Relaxed structures from a DFT study of an O vacancy holding one H in amorphous In-Ga oxide (In:Ga = 1:5)

They can include metastable forms and reference structures, such as a clean host or a free molecule. Learned potentials proposed many of the starting structures, and made any amorphous part.

A periodic cell (Ga60HIn12O107, charge +1), relaxed in r2SCAN:
180
Lattice="13.0556 0 0 0 13.0556 0 0 0 13.0556" pbc="T T T"
O 7.968 1.031 0.002
In 7.893 7.792 0.031
O 1.595 11.476 0.092
O 11.374 9.027 0.176
O 11.559 5.066 0.252
Ga 11.297 7.057 0.263
O 9.371 11.767 0.292
Ga 0.323 4.805 0.415
O 9.513 6.478 0.41
In 1.985 7.614 0.73
O 0.138 2.922 0.879
O 5.874 3.339 0.941
Ga 4.667 9.137 0.891
O 4.634 0.592 1.019
Ga 4.234 2.376 1.085
Ga 5.635 5.143 1.15
O 1.993 5.42 1.152
O 9.12 3.721 1.331
O 8.633 9.285 1.279
O 7.12 6.131 1.353
O 3.918 10.804 1.392
O 6.599 11.998 1.367
O 12.244 11.101 1.544
O 10.201 0.696 1.779
Ga 8.741 5.465 1.779
Ga 1.993 10.825 1.762
O 3.654 8 1.935
O 1.113 9.178 1.987
Ga 12.234 9.283 1.981
O 11.633 7.45 2.146
Ga 4.94 12.195 2.146
O 0.067 0.483 2.232
In 8.513 12.174 2.23
O 3.133 3.075 2.333
Ga 0.014 2.275 2.601
O 6.135 8.515 2.576
Ga 11.543 12.534 2.569
Ga 2.933 4.901 2.659
O 4.681 5.564 2.665
In 9.34 2.314 2.882
H 13.023 4.714 2.9
Ga 7.83 9.161 2.939
Ga 4.847 7.366 3.193
O 10.189 11.459 3.324
O 2.071 11.791 3.299
O 11.46 2.732 3.492
O 9.36 5.863 3.453
O 8.08 0.785 3.566
Ga 10.572 7.281 3.615
O 7.623 10.835 3.639
O 7.622 3.709 3.78
O 1.492 6.861 3.81
O 9.385 8.669 3.916
O 12.156 9.4 3.929
O 4.816 11.868 3.94
Ga 0.932 0.086 3.976
O 1.3 1.973 3.999
Ga 0.209 5.667 4.145
O 4.767 2.062 4.326
Ga 3.041 2.642 4.402
O 12.205 12.804 4.45
O 2.791 4.537 4.48
In 1.057 8.722 4.52
Ga 10.491 10.083 4.531
Ga 6.145 3.102 4.799
Ga 8.584 4.883 4.832
Ga 6.242 10.986 4.805
O 11.722 6.533 4.858
O 4.209 7.198 4.918
Ga 3.23 11.539 4.93
O 2.842 9.691 5.08
Ga 11.68 3.387 5.19
Ga 7.961 0.504 5.348
O 5.976 9.326 5.365
O 9.865 3.712 5.482
O 0.107 4.374 5.565
O 5.497 4.657 5.632
O 1.943 12.753 5.581
Ga 3.813 5.555 5.745
Ga 4.332 8.816 5.849
O 7.405 2.188 6.05
O 6.899 12.237 6.016
Ga 11.249 12.723 6
O 9.662 0.667 6.091
O 10.619 10.999 6.141
O 8.021 5.795 6.275
O 2.647 2.652 6.459
Ga 11.786 7.421 6.525
O 0.343 8.29 6.511
O 10.275 8.484 6.453
O 4.202 11.588 6.602
O 11.554 2.356 6.721
Ga 9.647 2.409 6.82
Ga 1.364 3.944 6.862
O 2.328 5.474 7.008
Ga 6.359 5.479 7.144
Ga 1.32 12.384 7.247
O 5.117 1.31 7.343
O 12.638 12.984 7.25
Ga 5.665 12.606 7.394
O 4.64 6.313 7.477
In 9.021 7.09 7.733
O 4.386 8.998 7.693
Ga 10.339 10.018 7.73
O 11.092 6.326 7.804
Ga 3.408 1.717 7.864
Ga 6.908 2.129 7.876
O 1.822 10.766 7.895
Ga 12.629 1.664 8.03
O 6.198 3.848 8.159
Ga 3.681 10.643 8.276
O 7.266 0.378 8.443
O 8.822 2.613 8.426
O 0.622 3.178 8.41
O 6.962 6.848 8.354
In 0.763 9.044 8.447
O 1.931 0.642 8.468
Ga 3.09 6.212 8.553
O 8.982 9.07 8.606
Ga 5.576 7.989 8.717
O 10.109 11.761 8.734
O 11.785 9.43 8.759
O 5.036 11.796 8.944
O 2.255 7.743 9.036
O 11.549 1.182 9.38
Ga 8.581 12.621 9.42
O 9.25 5.77 9.458
O 3.997 2.33 9.552
Ga 5.015 3.899 9.569
Ga 11.181 5.854 9.607
O 0.141 5.792 9.67
O 3.487 4.893 9.8
O 6.358 9.264 9.859
Ga 8.176 9.522 10.145
O 3.383 10.148 10.133
Ga 11.308 12.443 10.063
In 10.057 2.459 10.182
Ga 0.211 3.906 10.158
O 11.392 4.05 10.184
O 4.547 7.378 10.181
Ga 1.29 0.469 10.291
Ga 5.886 11.007 10.341
O 7.726 11.337 10.389
O 0.111 12.135 10.38
Ga 7.91 5.237 10.532
Ga 11.643 9.065 10.604
Ga 2.988 8.398 10.714
O 0.477 8.821 10.689
O 9.591 0.402 10.784
O 6.359 4.128 10.803
O 0.554 2.03 10.995
O 11.367 7.235 10.995
Ga 0.434 6.937 11.108
O 2.869 0.116 11.163
Ga 4.037 1.51 11.225
O 11.11 10.744 11.265
O 7.24 6.67 11.411
O 5.813 1.238 11.578
O 8.805 3.873 11.567
O 2.277 6.885 11.652
Ga 5.486 7.063 11.696
O 8.983 8.999 11.666
O 0.983 4.457 11.773
In 3.005 4.853 11.906
In 3.272 11.222 11.974
O 5.341 11.59 11.973
O 10.747 2.332 12.35
In 7.071 2.786 12.34
O 3.576 2.85 12.427
O 11.794 0.153 12.537
Ga 12.571 1.819 12.534
In 12.707 11.361 12.537
O 3.211 9.096 12.56
Ga 9.847 0.468 12.838
O 4.677 5.785 12.757
O 5.908 8.513 12.778
Ga 10.185 3.996 12.869
Ga 6.303 13.007 12.883
O 0.129 6.893 13.014
Ga 9.806 10.063 12.956

A periodic cell (Ga60HIn12O107, charge +1), relaxed in HSE06:
180
Lattice="13.0556 0 0 0 13.0556 0 0 0 13.0556" pbc="T T T"
In 7.875 7.786 0.074
O 1.592 11.488 0.063
O 11.557 5.069 0.233
O 11.368 9.02 0.211
Ga 11.302 7.061 0.302
O 9.383 11.754 0.312
Ga 0.319 4.805 0.405
O 9.521 6.503 0.458
In 1.982 7.595 0.735
Ga 4.586 9.156 0.793
O 0.118 2.927 0.886
O 5.866 3.317 0.906
O 4.63 0.581 1.01
Ga 4.229 2.361 1.058
Ga 5.626 5.117 1.114
O 1.964 5.427 1.182
O 7.131 6.06 1.283
O 8.636 9.268 1.314
O 9.168 3.725 1.372
O 3.909 10.802 1.384
O 6.598 12.014 1.363
O 12.261 11.102 1.544
Ga 1.984 10.834 1.734
O 10.194 0.697 1.771
Ga 8.745 5.459 1.794
O 3.695 7.991 1.896
O 1.129 9.179 1.915
Ga 12.27 9.281 1.984
Ga 4.935 12.182 2.134
O 0.06 0.488 2.232
O 11.657 7.453 2.178
In 8.506 12.166 2.232
O 3.142 3.051 2.316
Ga 0.014 2.274 2.607
Ga 2.947 4.863 2.637
O 4.677 5.546 2.625
Ga 11.541 12.538 2.552
O 6.262 8.368 2.657
In 9.36 2.302 2.888
H 13.005 4.727 2.925
Ga 7.871 9.138 2.993
Ga 4.875 7.34 3.168
O 10.193 11.47 3.313
O 2.065 11.783 3.282
O 11.464 2.728 3.504
O 9.333 5.891 3.469
O 8.111 0.782 3.571
Ga 10.578 7.273 3.628
O 7.618 10.83 3.631
O 7.631 3.707 3.796
O 1.473 6.899 3.863
O 9.448 8.693 3.943
O 12.213 9.442 3.93
O 4.809 11.856 3.926
Ga 0.929 0.075 3.963
O 1.311 1.96 3.984
Ga 0.21 5.687 4.165
O 4.764 2.077 4.343
Ga 3.038 2.639 4.408
O 12.203 12.801 4.442
O 2.799 4.535 4.459
Ga 10.544 10.115 4.512
In 1.048 8.729 4.599
Ga 6.148 3.111 4.801
Ga 8.582 4.887 4.846
Ga 6.243 10.998 4.798
O 11.718 6.542 4.882
O 4.215 7.198 4.892
Ga 3.227 11.532 4.921
O 2.84 9.689 5.095
Ga 11.678 3.397 5.194
Ga 7.97 0.51 5.351
O 5.974 9.357 5.393
O 9.865 3.714 5.487
O 0.108 4.373 5.569
O 5.502 4.665 5.626
O 1.932 12.733 5.564
Ga 3.818 5.559 5.724
Ga 4.341 8.805 5.835
O 6.889 12.255 6.004
Ga 11.255 12.72 5.996
O 9.669 0.665 6.096
O 7.407 2.185 6.051
O 10.647 10.988 6.143
O 8.028 5.789 6.294
O 2.637 2.648 6.46
O 10.254 8.467 6.508
Ga 11.764 7.412 6.556
O 0.317 8.284 6.55
O 4.191 11.607 6.599
O 11.549 2.367 6.718
Ga 9.65 2.41 6.821
Ga 1.361 3.942 6.866
O 2.341 5.459 6.998
Ga 6.359 5.49 7.139
Ga 1.321 12.394 7.237
O 12.645 13.004 7.236
O 5.117 1.311 7.364
Ga 5.66 12.61 7.387
O 4.639 6.316 7.452
O 4.381 8.995 7.682
Ga 10.339 10.009 7.739
O 11.077 6.312 7.825
In 9.012 7.091 7.764
Ga 3.407 1.724 7.863
Ga 6.915 2.128 7.873
O 1.816 10.772 7.878
Ga 12.615 1.673 8.023
O 6.205 3.851 8.15
O 6.949 6.876 8.331
Ga 3.677 10.642 8.253
O 7.269 0.378 8.443
O 8.832 2.599 8.431
O 0.614 3.178 8.412
O 1.934 0.645 8.461
Ga 3.102 6.216 8.528
In 0.773 9.059 8.455
Ga 5.58 8.019 8.721
O 9.006 9.065 8.66
O 10.105 11.758 8.735
O 11.803 9.456 8.758
O 5.041 11.779 8.928
O 2.247 7.728 9.025
O 11.543 1.18 9.37
Ga 8.583 12.621 9.417
O 3.989 2.356 9.544
O 9.238 5.776 9.482
Ga 5.033 3.906 9.559
Ga 11.171 5.857 9.623
O 0.126 5.782 9.698
O 3.521 4.919 9.789
O 6.362 9.283 9.864
O 3.341 10.148 10.104
Ga 11.304 12.438 10.055
In 10.065 2.451 10.184
Ga 0.194 3.905 10.165
O 11.38 4.046 10.184
O 4.551 7.407 10.184
Ga 8.177 9.529 10.177
Ga 1.271 0.486 10.279
Ga 5.894 11.024 10.334
O 7.726 11.348 10.393
O 0.098 12.155 10.382
Ga 7.922 5.238 10.574
Ga 11.658 9.074 10.59
Ga 2.969 8.393 10.693
O 0.489 8.815 10.674
O 9.604 0.395 10.777
O 6.376 4.116 10.792
O 0.53 2.033 10.996
O 11.369 7.258 10.98
O 2.853 0.138 11.139
Ga 0.422 6.944 11.112
Ga 4.025 1.525 11.208
O 11.13 10.734 11.274
O 7.241 6.677 11.426
O 5.791 1.234 11.572
O 8.8 3.869 11.598
O 2.271 6.887 11.661
Ga 5.488 7.061 11.692
O 8.943 9.012 11.714
O 0.996 4.441 11.776
In 3.003 4.857 11.868
In 3.235 11.241 11.91
O 5.309 11.588 11.958
O 10.742 2.328 12.342
In 7.063 2.766 12.317
O 3.566 2.857 12.411
Ga 12.56 1.822 12.541
O 3.176 9.118 12.523
In 12.696 11.38 12.546
O 11.789 0.16 12.555
O 4.672 5.765 12.723
Ga 9.838 0.453 12.836
O 5.894 8.496 12.798
Ga 10.189 3.98 12.886
Ga 6.278 13.005 12.878
O 7.957 1.017 13.017
O 0.124 6.887 13.01
Ga 9.797 10.039 13.002

A periodic cell (Ga60HIn12O107, charge -1), relaxed in r2SCAN:
180
Lattice="13.0556 0 0 0 13.0556 0 0 0 13.0556" pbc="T T T"
Ga 11.266 7.087 0.101
In 7.811 7.787 0.153
O 11.439 9.448 0.189
O 9.207 11.827 0.194
Ga 0.144 4.888 0.507
O 9.51 6.634 0.544
In 1.993 7.629 0.785
Ga 4.521 9.216 0.801
O 13 3.002 0.935
O 2.149 5.529 1.044
O 7.174 5.752 0.963
O 4.005 0.656 1.114
O 5.726 3.295 1.051
Ga 4.018 2.444 1.189
Ga 5.522 5.124 1.238
O 3.926 10.926 1.187
O 8.58 9.382 1.291
O 9.284 3.734 1.367
O 6.51 12.397 1.388
O 12.621 11.241 1.731
O 10.162 0.695 1.763
Ga 8.746 5.451 1.778
Ga 1.527 11.028 1.761
H 12.689 5.457 1.891
O 11.53 7.616 1.982
O 1.136 9.159 2.037
Ga 12.246 9.359 1.97
Ga 4.762 12.368 2.038
O 3.814 8.161 2.101
In 8.487 12.193 2.205
O 0.04 0.771 2.371
O 3.002 3.287 2.429
Ga 11.605 12.683 2.567
O 6.723 7.811 2.727
Ga 0.081 2.642 2.808
Ga 2.824 5.167 2.796
O 4.667 5.659 2.751
In 9.385 2.312 2.932
Ga 7.957 9.091 3.014
O 10.277 11.398 3.091
Ga 5.039 7.45 3.325
O 2.034 11.901 3.26
O 9.356 5.893 3.448
O 1.484 6.574 3.523
Ga 10.644 7.268 3.529
O 7.577 10.807 3.538
O 8.12 0.762 3.593
O 11.345 2.72 3.671
O 7.691 3.713 3.815
O 4.714 11.927 3.832
Ga 0.211 5.221 3.88
O 9.526 8.7 3.934
O 12.239 9.353 3.908
Ga 0.914 0.192 4.031
O 1.373 1.995 4.202
O 4.803 2.12 4.279
Ga 3.083 2.724 4.394
In 1.104 8.462 4.363
Ga 10.624 10.145 4.404
O 12.185 12.765 4.481
O 2.866 4.571 4.628
Ga 6.132 11.03 4.627
O 11.83 6.445 4.676
Ga 6.179 3.127 4.804
Ga 8.633 4.916 4.86
O 5.689 9.307 4.864
Ga 3.151 11.503 4.851
O 4.143 7.185 4.982
O 2.703 9.66 5.069
Ga 11.682 3.471 5.32
Ga 7.951 0.485 5.367
O 1.909 12.681 5.618
O 9.878 3.833 5.701
O 5.561 4.658 5.704
O 0.075 4.46 5.807
Ga 4.229 8.851 5.814
Ga 3.868 5.548 5.857
O 6.857 12.175 5.915
O 10.591 10.979 6.041
O 9.642 0.648 6.124
O 7.382 2.164 6.057
Ga 11.248 12.725 6.051
O 8.024 5.843 6.278
Ga 11.828 7.224 6.409
O 0.4 8.095 6.391
O 10.331 8.353 6.459
O 4.222 11.479 6.498
O 2.71 2.689 6.59
O 11.557 2.285 6.753
Ga 9.657 2.39 6.868
Ga 1.409 3.959 6.96
O 2.396 5.482 7.132
Ga 6.427 5.427 7.22
Ga 1.327 12.339 7.294
Ga 5.636 12.561 7.301
O 12.644 12.944 7.298
O 5.09 1.263 7.355
O 4.722 6.301 7.596
O 4.528 9.015 7.629
Ga 10.355 9.949 7.605
O 11.139 6.239 7.794
In 9.093 7.033 7.76
Ga 6.872 2.08 7.881
O 1.868 10.72 7.94
Ga 3.406 1.709 7.962
Ga 12.678 1.669 8.062
O 6.191 3.797 8.233
O 7.269 0.308 8.346
In 0.799 8.937 8.286
Ga 3.715 10.595 8.266
O 7.043 6.788 8.423
O 1.922 0.605 8.523
O 8.786 2.553 8.454
O 0.676 3.153 8.522
O 11.875 9.517 8.574
O 10.098 11.761 8.551
Ga 3.146 6.191 8.67
Ga 5.599 7.895 8.707
O 9.107 9.016 8.662
O 5.047 11.777 8.869
O 2.373 7.809 8.973
Ga 8.587 12.564 9.33
O 11.579 1.155 9.382
O 9.286 5.744 9.507
O 4.045 2.279 9.641
Ga 11.199 5.809 9.627
Ga 5.005 3.879 9.658
O 0.1 5.804 9.732
O 6.398 9.213 9.792
O 3.472 4.86 9.898
Ga 11.297 12.39 9.906
O 11.39 3.966 10.057
In 10.046 2.398 10.178
O 4.569 7.364 10.206
Ga 8.2 9.476 10.154
O 3.57 10.16 10.196
Ga 0.191 3.882 10.262
Ga 5.849 10.925 10.267
O 7.716 11.298 10.306
Ga 1.263 0.444 10.356
Ga 11.645 9.12 10.386
O 0.077 12.12 10.373
O 0.469 8.844 10.526
Ga 7.922 5.275 10.597
O 9.616 0.321 10.7
Ga 3.012 8.421 10.705
O 6.33 4.209 10.88
O 11.291 7.369 10.956
O 11.019 10.753 11.04
O 0.551 1.986 11.115
Ga 0.428 7.01 11.099
O 2.871 0.098 11.186
Ga 3.975 1.532 11.367
O 7.272 6.775 11.38
O 8.762 3.848 11.582
O 2.255 6.914 11.574
O 5.751 1.298 11.734
Ga 5.503 7.021 11.728
O 8.893 9.006 11.743
O 0.904 4.492 11.869
O 5.464 11.603 11.913
In 2.916 4.906 12.037
In 3.335 11.284 12.084
O 10.753 2.271 12.305
In 12.596 11.248 12.435
O 3.473 2.903 12.483
In 6.986 2.89 12.458
O 3.134 9.062 12.565
O 11.804 0.087 12.704
Ga 12.582 1.772 12.676
O 11.462 5.185 12.718
Ga 6.552 12.96 12.694
Ga 9.878 0.488 12.805
Ga 10.189 3.946 12.813
O 4.661 5.798 12.788
O 5.853 8.501 12.848
O 8.044 1.111 12.884
O 0.085 7.137 12.943
Ga 9.693 10.109 12.976
O 1.499 11.387 13.017

A periodic cell (Ga60HIn12O107, charge -1), relaxed in HSE06:
180
Lattice="13.0556 0 0 0 13.0556 0 0 0 13.0556" pbc="T T T"
In 7.876 7.732 0.133
O 9.148 11.813 0.21
O 11.443 9.628 0.283
Ga 11.367 6.834 0.409
Ga 0.214 4.764 0.489
O 9.555 6.542 0.611
In 1.936 7.657 0.718
Ga 4.521 9.206 0.797
O 13.017 2.949 0.941
O 5.728 3.316 1.016
O 2.115 5.562 1.018
O 7.173 5.782 1.005
O 4.001 0.68 1.14
Ga 4.02 2.465 1.169
Ga 5.514 5.14 1.198
O 3.938 10.929 1.158
O 8.589 9.291 1.32
O 9.292 3.723 1.403
O 6.498 12.425 1.401
O 10.151 0.69 1.766
Ga 8.708 5.412 1.848
H 12.676 5.526 1.75
Ga 1.542 11.04 1.762
O 12.684 11.293 1.816
O 1.135 9.161 2.034
Ga 12.253 9.428 2.001
Ga 4.746 12.371 2.037
O 11.537 7.66 2.077
O 3.811 8.164 2.096
In 8.475 12.214 2.219
O 0.022 0.8 2.404
O 2.998 3.313 2.401
Ga 11.609 12.693 2.578
O 4.643 5.655 2.708
Ga 0.082 2.657 2.836
Ga 2.805 5.188 2.768
O 6.722 7.779 2.837
In 9.408 2.3 2.942
Ga 7.939 9.076 3.042
O 10.276 11.401 3.069
O 2.069 11.926 3.248
Ga 5.016 7.423 3.307
O 9.349 5.899 3.49
O 1.473 6.582 3.542
O 7.565 10.808 3.511
O 8.146 0.775 3.611
Ga 10.621 7.28 3.604
O 11.339 2.743 3.694
O 7.694 3.728 3.824
O 4.718 11.915 3.828
Ga 0.241 5.213 3.934
O 12.249 9.382 3.935
Ga 0.917 0.191 4.025
O 9.521 8.722 3.966
O 1.392 1.995 4.191
O 4.804 2.149 4.269
Ga 3.086 2.743 4.353
In 1.113 8.476 4.356
Ga 10.624 10.172 4.393
O 12.177 12.779 4.493
O 2.864 4.584 4.603
Ga 6.146 11.049 4.631
O 11.824 6.429 4.698
Ga 6.178 3.147 4.806
Ga 8.621 4.918 4.892
Ga 3.157 11.507 4.855
O 4.154 7.197 4.977
O 5.743 9.346 4.955
O 2.72 9.658 5.062
Ga 11.65 3.478 5.35
Ga 7.955 0.507 5.382
O 1.892 12.665 5.607
O 9.854 3.825 5.722
O 5.557 4.672 5.7
O 0.085 4.421 5.794
Ga 3.866 5.554 5.84
Ga 4.252 8.86 5.816
O 6.855 12.204 5.911
O 10.558 10.994 6.027
O 9.643 0.663 6.137
O 7.369 2.175 6.063
Ga 11.242 12.727 6.059
O 8.015 5.846 6.3
Ga 11.829 7.23 6.413
O 0.406 8.083 6.375
O 10.323 8.341 6.48
O 4.212 11.508 6.513
O 2.716 2.68 6.596
O 11.536 2.308 6.782
Ga 9.645 2.393 6.898
Ga 1.416 3.934 6.963
O 2.398 5.458 7.113
Ga 6.412 5.446 7.224
Ga 1.331 12.352 7.29
Ga 5.638 12.561 7.308
O 12.65 12.965 7.29
O 5.093 1.258 7.387
O 4.711 6.31 7.585
O 4.522 9.024 7.637
Ga 10.351 9.955 7.584
O 11.119 6.18 7.725
In 9.086 7.03 7.773
Ga 6.864 2.082 7.885
O 1.879 10.732 7.916
Ga 3.407 1.708 7.968
Ga 12.651 1.668 8.072
O 6.184 3.804 8.224
In 0.828 8.957 8.241
O 7.272 0.311 8.35
Ga 3.716 10.602 8.274
O 7.026 6.819 8.411
O 1.95 0.582 8.534
O 8.777 2.538 8.48
O 0.679 3.12 8.514
O 11.923 9.6 8.48
O 10.092 11.771 8.535
Ga 3.134 6.188 8.639
Ga 5.59 7.918 8.722
O 9.154 9.008 8.695
O 2.374 7.8 8.937
O 5.073 11.748 8.87
Ga 8.594 12.569 9.325
O 11.559 1.135 9.381
O 9.27 5.699 9.469
Ga 11.212 5.78 9.545
O 4.031 2.296 9.646
Ga 5.009 3.882 9.651
O 0.137 5.736 9.707
O 6.423 9.209 9.822
O 3.499 4.889 9.886
Ga 11.299 12.366 9.895
O 11.387 3.944 10.027
In 10.052 2.383 10.189
O 4.561 7.402 10.225
Ga 8.233 9.475 10.174
O 3.521 10.162 10.192
Ga 0.188 3.869 10.253
Ga 11.661 9.135 10.267
Ga 5.89 10.929 10.269
O 7.743 11.291 10.298
Ga 1.27 0.437 10.357
O 0.49 8.866 10.447
O 0.074 12.131 10.383
Ga 7.931 5.252 10.588
O 9.616 0.312 10.705
O 11.354 7.36 10.671
Ga 2.96 8.418 10.681
O 6.347 4.179 10.86
Ga 0.324 7.038 11.034
O 11.045 10.728 10.989
O 0.524 1.961 11.114
O 2.864 0.107 11.213
Ga 3.959 1.547 11.37
O 7.277 6.74 11.395
O 8.754 3.839 11.602
O 2.17 6.931 11.555
O 5.726 1.286 11.744
Ga 5.515 7.072 11.73
O 8.915 9.004 11.771
O 0.939 4.441 11.859
O 5.465 11.597 11.903
In 2.921 4.951 11.992
In 3.329 11.269 12.066
O 10.738 2.252 12.314
In 6.968 2.866 12.431
In 12.588 11.24 12.425
O 3.481 2.937 12.468
O 3.152 9.033 12.555
O 11.781 0.06 12.726
Ga 12.558 1.739 12.668
O 11.495 5.101 12.695
Ga 6.536 12.953 12.703
Ga 9.853 0.459 12.8
Ga 10.165 3.922 12.834
O 4.663 5.816 12.752
O 8.027 1.102 12.861
O 0 7.273 12.878
O 5.895 8.483 12.901
Ga 9.676 10.095 13.043
O 1.493 11.337 13.005

A periodic cell (Ga60HIn12O107, charge +1), relaxed in r2SCAN:
180
Lattice="13.0556 0 0 0 13.0556 0 0 0 13.0556" pbc="T T T"
Ga 9.645 10.128 0
O 11.565 5.223 0.091
Ga 11.302 7.198 0.246
In 7.769 7.842 0.18
O 9.273 11.888 0.238
O 11.35 9.35 0.284
Ga 0.289 4.815 0.431
O 8.109 1.468 0.45
O 9.515 6.743 0.572
Ga 4.453 9.27 0.745
O 0.093 2.957 0.843
In 1.973 7.64 0.795
O 7.187 5.72 0.948
O 5.683 3.251 1.032
O 1.99 5.483 1.042
O 4.373 0.589 1.057
Ga 3.994 2.401 1.143
Ga 5.525 5.082 1.168
O 3.751 10.894 1.319
O 8.482 9.464 1.369
O 6.449 12.088 1.416
O 9.54 3.868 1.57
O 12.581 11.238 1.729
O 10.239 0.784 1.839
Ga 8.773 5.53 1.781
Ga 1.627 11.016 1.766
O 3.783 8.093 1.978
O 1.133 9.184 2.049
O 11.648 7.551 2.12
Ga 12.258 9.378 2.054
O 2.665 3.109 2.211
In 8.46 12.016 2.208
Ga 4.734 12.2 2.208
O 0.292 0.586 2.286
In 8.642 2.165 2.4
Ga 0.746 2.381 2.503
O 4.538 5.537 2.631
Ga 11.624 12.749 2.578
O 6.632 7.792 2.703
H 11.411 3.177 2.826
Ga 2.695 5.048 2.777
Ga 7.86 9.05 3.109
Ga 4.944 7.309 3.197
O 10.284 11.463 3.164
O 2.092 11.822 3.337
O 11.985 2.703 3.448
O 7.872 0.603 3.511
O 9.256 5.984 3.482
O 1.542 6.684 3.567
Ga 10.595 7.293 3.594
O 7.577 3.678 3.69
O 7.581 10.768 3.662
Ga 0.115 5.483 3.803
O 9.503 8.733 3.945
O 12.241 9.425 3.972
O 4.755 11.884 3.984
Ga 0.963 0.098 4.071
O 1.465 1.912 4.221
O 4.752 2.118 4.174
In 1.123 8.547 4.425
Ga 10.591 10.176 4.447
O 12.206 12.868 4.474
O 2.891 4.476 4.559
Ga 3.097 2.626 4.701
Ga 6.136 3.096 4.767
Ga 8.64 4.8 4.765
O 11.78 6.52 4.761
Ga 6.185 11 4.815
O 4.179 7.143 4.901
Ga 3.181 11.466 4.976
O 5.872 9.269 5.092
O 2.798 9.624 5.121
Ga 11.81 3.343 5.178
Ga 7.938 0.458 5.309
O 9.967 3.625 5.311
O 0.143 4.4 5.609
O 5.546 4.631 5.635
O 1.911 12.667 5.677
Ga 3.854 5.525 5.795
Ga 4.317 8.757 5.817
O 9.634 0.639 6.024
O 7.4 2.166 5.982
O 6.918 12.181 6.04
Ga 11.245 12.748 6.025
O 10.593 11.011 6.096
O 8.125 5.609 6.298
O 0.373 8.164 6.434
Ga 11.802 7.312 6.46
O 10.285 8.409 6.505
O 2.711 2.697 6.613
O 4.269 11.518 6.582
O 11.575 2.228 6.653
Ga 9.652 2.397 6.698
Ga 1.345 3.965 6.922
Ga 6.434 5.433 7.131
O 2.352 5.465 7.054
O 5.121 1.293 7.267
Ga 1.298 12.353 7.347
Ga 5.699 12.601 7.416
O 12.582 12.904 7.391
O 4.695 6.251 7.496
O 4.481 8.983 7.647
In 9.065 7.037 7.741
Ga 10.311 9.984 7.654
Ga 6.955 2.132 7.839
O 11.11 6.263 7.793
Ga 3.466 1.672 7.941
O 1.869 10.727 7.897
Ga 12.523 1.659 8.111
O 6.235 3.831 8.18
O 7.013 6.894 8.233
Ga 3.724 10.607 8.243
O 8.856 2.628 8.312
In 0.801 8.983 8.316
O 0.56 3.148 8.443
O 7.249 0.396 8.451
O 1.982 0.624 8.504
Ga 3.148 6.174 8.574
O 11.882 9.702 8.62
Ga 5.622 7.971 8.712
O 10.002 11.818 8.697
O 9.154 9.01 8.761
O 2.316 7.731 8.953
O 5.021 11.811 8.955
O 11.432 1.081 9.441
O 9.241 5.763 9.507
Ga 8.549 12.712 9.544
O 4.138 2.285 9.587
Ga 5.069 3.911 9.594
Ga 11.16 5.856 9.62
O 0.077 5.807 9.694
Ga 11.515 12.207 9.71
O 3.508 4.846 9.817
O 6.391 9.269 9.828
O 11.35 4.024 10.135
O 3.434 10.102 10.104
In 9.975 2.488 10.177
Ga 0.164 3.912 10.181
O 4.575 7.361 10.168
Ga 8.199 9.536 10.195
Ga 1.309 0.498 10.306
Ga 5.861 10.983 10.341
O 0.215 12.106 10.293
Ga 11.645 9.113 10.401
O 7.697 11.345 10.414
O 0.467 8.817 10.516
Ga 2.973 8.36 10.646
Ga 7.952 5.31 10.686
O 9.103 0.754 10.943
O 6.388 4.154 10.855
O 11.306 7.352 10.947
O 0.52 2.02 10.994
Ga 0.413 6.988 11.092
O 11.11 10.777 11.071
O 2.878 0.146 11.188
Ga 4.043 1.535 11.267
O 7.245 6.817 11.385
O 2.252 6.883 11.58
O 5.827 1.202 11.713
O 8.8 3.966 11.723
Ga 5.474 7.061 11.718
O 0.933 4.486 11.77
O 8.872 9.055 11.796
In 2.952 4.88 11.919
In 3.103 11.202 11.888
O 5.196 11.503 11.966
O 10.787 2.363 12.337
In 7.008 2.838 12.411
O 3.506 2.859 12.422
O 3.074 9.082 12.515
O 11.755 0.141 12.631
Ga 12.569 1.787 12.555
In 12.524 11.296 12.554
O 4.654 5.772 12.734
O 5.81 8.529 12.843
Ga 9.83 0.61 12.885
Ga 10.259 4.002 12.914
O 0.1 7.137 12.959
O 1.445 11.455 13.033
Ga 5.897 12.927 12.966
